Relaxed point defects in Hf6C5N (C2/m)

Each is one defect in a periodic cell, named by the atoms that it adds and removes. Nearby atoms may have rearranged, and its site needn't be the most stable one. Unless it was free, the lattice is the bulk crystal's, which may come from another functional.

Co in place of one Hf atom (C30CoHf35N6), relaxed in PBEsol:
72
Lattice="0 9.7404 0 8.4365 -4.8702 -0.0024 3.7486 0 -10.6029" pbc="T T T"
C 9.38 -3.247 -10.599
C 6.555 -1.614 -10.594
C 9.362 0.003 -10.599
C 3.765 0.052 -10.577
C 6.509 1.637 -10.58
C 3.751 3.24 -10.591
C 9.371 3.248 -10.599
C 6.557 4.864 -10.6
C 3.751 6.507 -10.598
Co 4.578 1.814 -9.416
Hf 10.319 -1.632 -9.276
Hf 7.468 0 -9.261
Hf 10.306 1.63 -9.278
Hf 7.466 3.227 -9.286
Hf 4.69 4.86 -9.277
Hf 10.342 4.887 -9.288
Hf 7.501 6.489 -9.278
Hf 4.701 8.147 -9.256
C 8.441 -1.629 -7.954
C 2.851 1.636 -7.993
C 8.423 1.623 -7.959
C 5.593 3.215 -7.995
N 2.817 4.862 -7.957
N 8.439 4.865 -7.954
C 5.623 6.49 -7.954
C 2.82 8.123 -7.956
N 5.657 -0.059 -7.906
Hf 6.543 1.596 -6.652
Hf 3.76 3.227 -6.663
Hf 9.394 -3.25 -6.636
Hf 6.574 -1.647 -6.613
Hf 3.779 0 -6.646
Hf 9.374 -0.004 -6.624
Hf 9.372 3.249 -6.634
Hf 6.555 4.851 -6.633
Hf 3.752 6.491 -6.625
C 4.69 -1.627 -5.297
C 1.883 -0.001 -5.309
C 7.503 -0.004 -5.296
C 4.691 1.616 -5.314
C 1.88 3.241 -5.305
C 7.495 3.237 -5.31
C 4.69 4.859 -5.305
C 1.874 6.491 -5.3
C 7.509 6.475 -5.318
Hf 8.441 -1.625 -3.975
Hf 5.629 -0.006 -3.983
Hf 2.815 1.62 -3.984
Hf 8.437 1.623 -3.984
Hf 5.624 3.242 -3.987
Hf 2.817 4.866 -3.985
Hf 8.442 4.863 -3.98
Hf 5.623 6.49 -3.973
Hf 2.813 8.116 -3.979
C 3.751 6.496 -2.65
C 6.564 -1.63 -2.65
N 3.751 0.001 -2.644
C 0.937 1.624 -2.641
C 6.561 1.627 -2.626
C 3.747 3.242 -2.65
N 0.936 4.868 -2.65
N 6.565 4.87 -2.649
C 0.936 8.117 -2.645
Hf 7.507 -3.246 -1.313
Hf 4.682 -1.619 -1.318
Hf 1.857 0.022 -1.289
Hf 7.507 -0.017 -1.3
Hf 4.676 1.623 -1.312
Hf 1.876 3.238 -1.313
Hf 7.506 3.254 -1.312
Hf 4.686 4.869 -1.318
Hf 1.873 6.501 -1.318

Co in place of one C atom (C29CoHf36N6), relaxed in PBEsol:
72
Lattice="0 9.7404 0 8.4365 -4.8702 -0.0024 3.7486 0 -10.6029" pbc="T T T"
Hf 10.275 -1.552 -9.342
Hf 7.505 -0.003 -9.281
Hf 4.77 1.626 -9.347
Hf 10.311 1.626 -9.28
Hf 7.498 3.245 -9.277
Hf 10.268 4.798 -9.349
Hf 4.689 4.871 -9.288
Hf 7.501 6.495 -9.281
Hf 4.685 8.118 -9.284
C 8.419 -1.617 -7.954
N 5.65 -0.014 -7.952
Co 2.811 1.618 -7.952
C 8.435 1.627 -7.957
C 5.64 3.253 -7.953
N 2.811 4.899 -7.952
N 8.41 4.856 -7.954
C 5.624 6.497 -7.95
C 2.811 8.098 -7.952
Hf 9.29 -3.245 -6.56
Hf 6.562 -1.626 -6.629
Hf 3.792 -0.072 -6.558
Hf 9.37 0 -6.619
Hf 6.558 1.625 -6.625
Hf 9.374 3.248 -6.623
Hf 3.785 3.318 -6.565
Hf 6.555 4.868 -6.626
Hf 3.748 6.497 -6.626
C 4.688 -1.621 -5.297
C 10.303 -1.614 -5.288
C 7.501 0.002 -5.299
C 4.695 1.622 -5.289
C 10.309 1.624 -5.301
C 7.499 3.247 -5.3
C 4.683 4.871 -5.298
C 7.5 6.49 -5.297
C 1.87 9.731 -5.285
Hf 8.43 -1.616 -3.965
Hf 5.638 0 -3.969
Hf 2.81 1.624 -3.979
Hf 8.435 1.626 -3.986
Hf 5.633 3.248 -3.966
Hf 2.803 4.879 -3.97
Hf 8.431 4.861 -3.969
Hf 5.623 6.493 -3.96
Hf 2.804 8.106 -3.966
C 6.562 -1.628 -2.654
C 0.937 1.628 -2.651
C 6.561 1.628 -2.653
C 3.749 3.243 -2.65
N 0.937 4.87 -2.651
N 6.56 4.871 -2.655
C 3.75 6.498 -2.65
C 0.937 8.112 -2.651
N 3.751 0 -2.649
Hf 7.501 -3.246 -1.325
Hf 4.678 -1.622 -1.338
Hf 1.88 -0.009 -1.335
Hf 7.508 0.009 -1.334
Hf 4.688 1.623 -1.344
Hf 7.507 3.236 -1.338
Hf 1.881 3.254 -1.339
Hf 4.673 4.87 -1.334
Hf 1.875 6.496 -1.318
C 5.628 0 -0.005
C 2.811 1.62 -0.006
C 5.623 3.249 -0.007
C 0.008 3.256 -0.016
C 2.81 4.873 -0.005
C 8.441 4.861 -0.019
C 0.002 6.494 -0.003
C 5.616 6.492 -0.014
C 2.812 8.117 -0.004

Co in place of one N atom (C30CoHf36N5), relaxed in PBEsol:
72
Lattice="0 9.7404 0 8.4365 -4.8702 -0.0024 3.7486 0 -10.6029" pbc="T T T"
Hf 4.77 4.87 -9.351
Hf 10.268 -1.697 -9.35
Hf 7.503 0 -9.284
Hf 4.685 1.626 -9.283
Hf 10.268 1.697 -9.35
Hf 7.498 3.245 -9.279
Hf 10.314 4.87 -9.286
Hf 7.498 6.496 -9.279
Hf 4.685 8.114 -9.283
C 8.414 -1.638 -7.955
C 2.811 1.601 -7.952
C 8.414 1.638 -7.955
C 5.645 3.232 -7.952
Co 2.811 4.87 -7.952
N 8.435 4.87 -7.958
C 5.645 6.508 -7.952
C 2.811 8.139 -7.952
N 5.625 0 -7.948
Hf 9.375 -3.244 -6.624
Hf 6.561 -1.625 -6.628
Hf 3.746 0 -6.621
Hf 9.289 0 -6.556
Hf 6.561 1.625 -6.628
Hf 3.792 3.174 -6.557
Hf 9.375 3.244 -6.624
Hf 6.556 4.87 -6.623
Hf 3.792 6.567 -6.557
C 7.5 -3.248 -5.298
C 4.688 -1.618 -5.295
C 10.301 -1.636 -5.279
C 1.873 0 -5.299
C 7.496 0 -5.291
C 4.688 1.618 -5.295
C 10.301 1.636 -5.279
C 7.5 3.248 -5.298
C 4.702 4.87 -5.28
Hf 8.431 -1.634 -3.965
Hf 5.625 0 -3.959
Hf 2.804 1.615 -3.964
Hf 8.431 1.634 -3.965
Hf 5.635 3.248 -3.966
Hf 2.81 4.87 -3.983
Hf 8.441 4.87 -3.989
Hf 5.635 6.492 -3.966
Hf 2.804 8.126 -3.964
C 6.56 -1.627 -2.652
C 0.937 1.621 -2.651
C 6.56 1.627 -2.652
C 3.751 3.244 -2.651
N 0.937 4.87 -2.651
N 6.559 4.87 -2.654
C 3.751 6.497 -2.651
C 0.937 8.119 -2.651
N 3.752 0 -2.649
Hf 7.507 -3.255 -1.34
Hf 4.676 -1.622 -1.338
Hf 1.87 0 -1.315
Hf 7.501 0 -1.321
Hf 4.676 1.622 -1.338
Hf 1.88 3.236 -1.339
Hf 7.507 3.255 -1.34
Hf 4.686 4.87 -1.345
Hf 1.88 6.504 -1.339
C 2.811 -1.622 -0.006
C 0.001 0 -0.002
C 5.609 0 -0.024
C 2.811 1.622 -0.006
C 0.01 3.234 -0.024
C 5.623 3.252 -0.009
C 2.815 4.87 -0.012
C 0.01 6.507 -0.024
C 5.623 6.488 -0.009
